Relaxed surfaces of SnLi2F6 (P-31m)

Miller indices refer to the conventional cell with roughly a = 5.0 Å, c = 4.6 Å. A slab's termination, or an adsorbate's site, needn't be the most stable one. Unless it was free, the lattice is the bulk crystal's, which may come from another functional.

A (10-10) slab (18 F, 6 Li and 3 Sn atoms), relaxed in r2SCAN+rVV10:
27
Lattice="4.5388 0 0 0 4.8944 0 0 0 25.5831" pbc="T T F"
F 3.477 1.529 7.144
F 1.062 3.365 7.144
Li 2.269 0 7.285
Sn 0 2.447 8.524
F 1.195 0.866 8.551
F 3.344 4.028 8.551
F 3.403 1.64 9.938
F 1.135 3.254 9.938
Li 2.269 0 9.995
F 1.154 0.805 11.4
Li 2.269 2.447 11.367
F 3.385 4.09 11.4
Sn 0 0 12.792
F 3.387 1.607 12.792
F 1.152 3.287 12.792
F 1.154 0.805 14.183
Li 2.269 2.447 14.216
F 3.385 4.09 14.183
Li 2.269 0 15.588
F 3.403 1.64 15.645
F 1.135 3.254 15.645
F 1.195 0.866 17.032
F 3.344 4.028 17.032
Sn 0 2.447 17.06
Li 2.269 0 18.298
F 3.477 1.529 18.439
F 1.062 3.365 18.439

A (20-21) slab (36 F, 12 Li and 6 Sn atoms), relaxed in r2SCAN+rVV10:
54
Lattice="4.8944 0 0 2.4472 10.0185 0 0 0 27.3836" pbc="T T F"
F 3.212 1.851 7.164
F 1.418 3.86 8.094
F 0.812 1.06 8.46
Li 4.807 4.828 8.634
Sn 2.326 2.263 8.793
F 3.36 6.072 9.046
F 3.916 3.341 9.396
Li 7.195 9.882 9.371
F 3.122 0.61 9.685
F 6.555 8.09 9.95
F 5.751 5.413 10.261
F 1.588 2.724 10.606
Sn 2.474 6.44 10.749
Li 4.929 9.158 10.677
F 0.773 0.037 11.052
Li 4.87 3.72 11.069
F 4.061 7.529 11.27
F 3.254 4.815 11.568
F 4.081 2.129 11.982
Li 2.428 3.155 12.335
F 5.739 9.498 12.335
F 6.55 6.917 12.495
Sn 4.902 0.537 12.811
F 5.691 4.175 12.833
Li 4.897 7.873 13.08
F 1.622 1.574 13.252
F 3.259 8.908 13.554
F 4.083 6.275 13.83
F 3.272 3.591 14.132
Li 2.444 7.31 14.303
F 4.098 0.99 14.55
Sn 4.887 4.628 14.573
F 5.686 8.266 14.888
Li 2.467 2.009 15.048
F 1.603 5.685 15.048
F 0.813 3.036 15.402
F 1.641 0.35 15.815
F 3.28 7.654 16.114
Li 4.919 1.445 16.315
F 4.121 5.127 16.331
Sn 4.868 8.743 16.634
Li 2.413 6.025 16.707
F 3.306 2.441 16.778
F 6.485 9.77 17.123
F 5.681 7.093 17.434
F 1.772 4.554 17.699
F 0.978 1.823 17.987
Li 5.04 5.301 18.013
F 3.982 9.111 18.338
Sn 2.568 2.902 18.59
Li 0.087 0.337 18.749
F 4.083 4.105 18.923
F 3.476 1.305 19.289
F 1.682 3.314 20.22

A (10-11) slab (24 F, 8 Li and 4 Sn atoms), relaxed in r2SCAN+rVV10:
36
Lattice="4.8944 0 0 2.4472 6.2102 0 0 0 27.185" pbc="T T F"
F 3.206 0.659 7.139
F 3.259 5.725 8.186
Li 2.332 4.201 8.604
F 1.596 2.319 8.684
Sn 2.391 0.473 8.844
F 5.587 4.825 9.123
Li 4.927 3.049 9.607
F 4.004 1.309 9.715
F 3.238 3.84 10.267
F 1.642 0.359 10.693
F 5.728 2.895 11.308
Li 4.879 1.073 11.472
F 6.536 5.509 11.8
Sn 2.453 3.725 12.086
F 3.258 1.936 12.295
Li 2.438 0.142 12.506
F 4.06 4.587 12.842
F 0.8 0.95 13.3
F 1.647 3.64 13.885
F 3.282 0.003 14.343
Li 4.903 4.449 14.68
F 4.084 2.654 14.89
Sn 4.889 0.865 15.099
F 3.252 5.291 15.385
Li 2.462 3.517 15.713
F 1.613 1.695 15.877
F 5.7 4.231 16.492
F 4.104 0.75 16.919
F 3.337 3.281 17.47
Li 2.414 1.541 17.578
F 4.202 5.976 18.062
Sn 4.95 4.117 18.342
F 5.746 2.271 18.502
Li 5.01 0.389 18.581
F 6.53 5.075 18.999
F 4.136 3.931 20.046

A (0001) slab (18 F, 6 Li and 3 Sn atoms), relaxed in r2SCAN+rVV10:
27
Lattice="4.8944 0 0 -2.4472 4.2387 0 0 0 27.8965" pbc="T T F"
Li 2.447 1.413 7.709
F 0.764 1.358 8.218
F -1.653 2.898 8.218
F 0.889 4.221 8.218
Sn 0 0 9.412
F 1.615 0.01 10.56
F 4.078 1.394 10.56
F 1.648 2.835 10.56
Li 2.447 1.413 11.693
Li 0 2.826 11.669
F 0.802 1.394 12.797
F -1.641 2.847 12.797
F 0.839 4.236 12.797
Sn 0 0 13.948
F 1.608 0.003 15.1
F 4.088 1.391 15.1
F 1.645 2.845 15.1
Li 2.447 1.413 16.227
Li 0 2.826 16.203
F 0.799 1.404 17.336
F -1.631 2.845 17.336
F 0.832 4.228 17.336
Sn 0 0 18.484
F 1.558 0.018 19.679
F 4.1 1.341 19.679
F 1.683 2.88 19.679
Li 0 2.826 20.188

A (10-10) slab (30 F, 10 Li and 5 Sn atoms), relaxed in r2SCAN+rVV10 with the first 15 atoms held:
45
Lattice="4.5388 0 0 0 4.8944 0 0 0 34.0604" pbc="T T F"
F 1.152 0.805 14.186
Li 2.269 2.447 14.204
F 3.386 4.089 14.186
Li 2.269 0 15.617
F 3.386 1.642 15.636
F 1.152 3.252 15.636
F 1.152 0.837 17.03
Sn 0 2.447 17.03
F 3.386 4.057 17.03
Li 2.269 0 18.443
F 3.386 1.642 18.425
F 1.152 3.252 18.425
F 1.152 0.805 19.874
Li 2.269 2.447 19.856
F 3.386 4.089 19.874
F 3.476 1.53 7.148
F 1.063 3.364 7.148
Li 2.269 0 7.289
Sn 0 2.447 8.527
F 1.194 0.866 8.555
F 3.345 4.029 8.555
F 3.403 1.64 9.941
F 1.136 3.255 9.941
Li 2.269 0 9.998
F 1.154 0.805 11.403
Li 2.269 2.447 11.369
F 3.385 4.09 11.403
Sn 0 0 12.795
F 3.387 1.608 12.792
F 1.152 3.287 12.792
Sn 0 0 21.265
F 3.387 1.608 21.269
F 1.152 3.287 21.269
F 1.154 0.805 22.657
Li 2.269 2.447 22.692
F 3.385 4.09 22.657
Li 2.269 0 24.062
F 3.403 1.64 24.12
F 1.136 3.255 24.12
F 1.194 0.866 25.506
Sn 0 2.447 25.533
F 3.345 4.029 25.506
Li 2.269 0 26.771
F 3.476 1.53 26.912
F 1.063 3.364 26.912
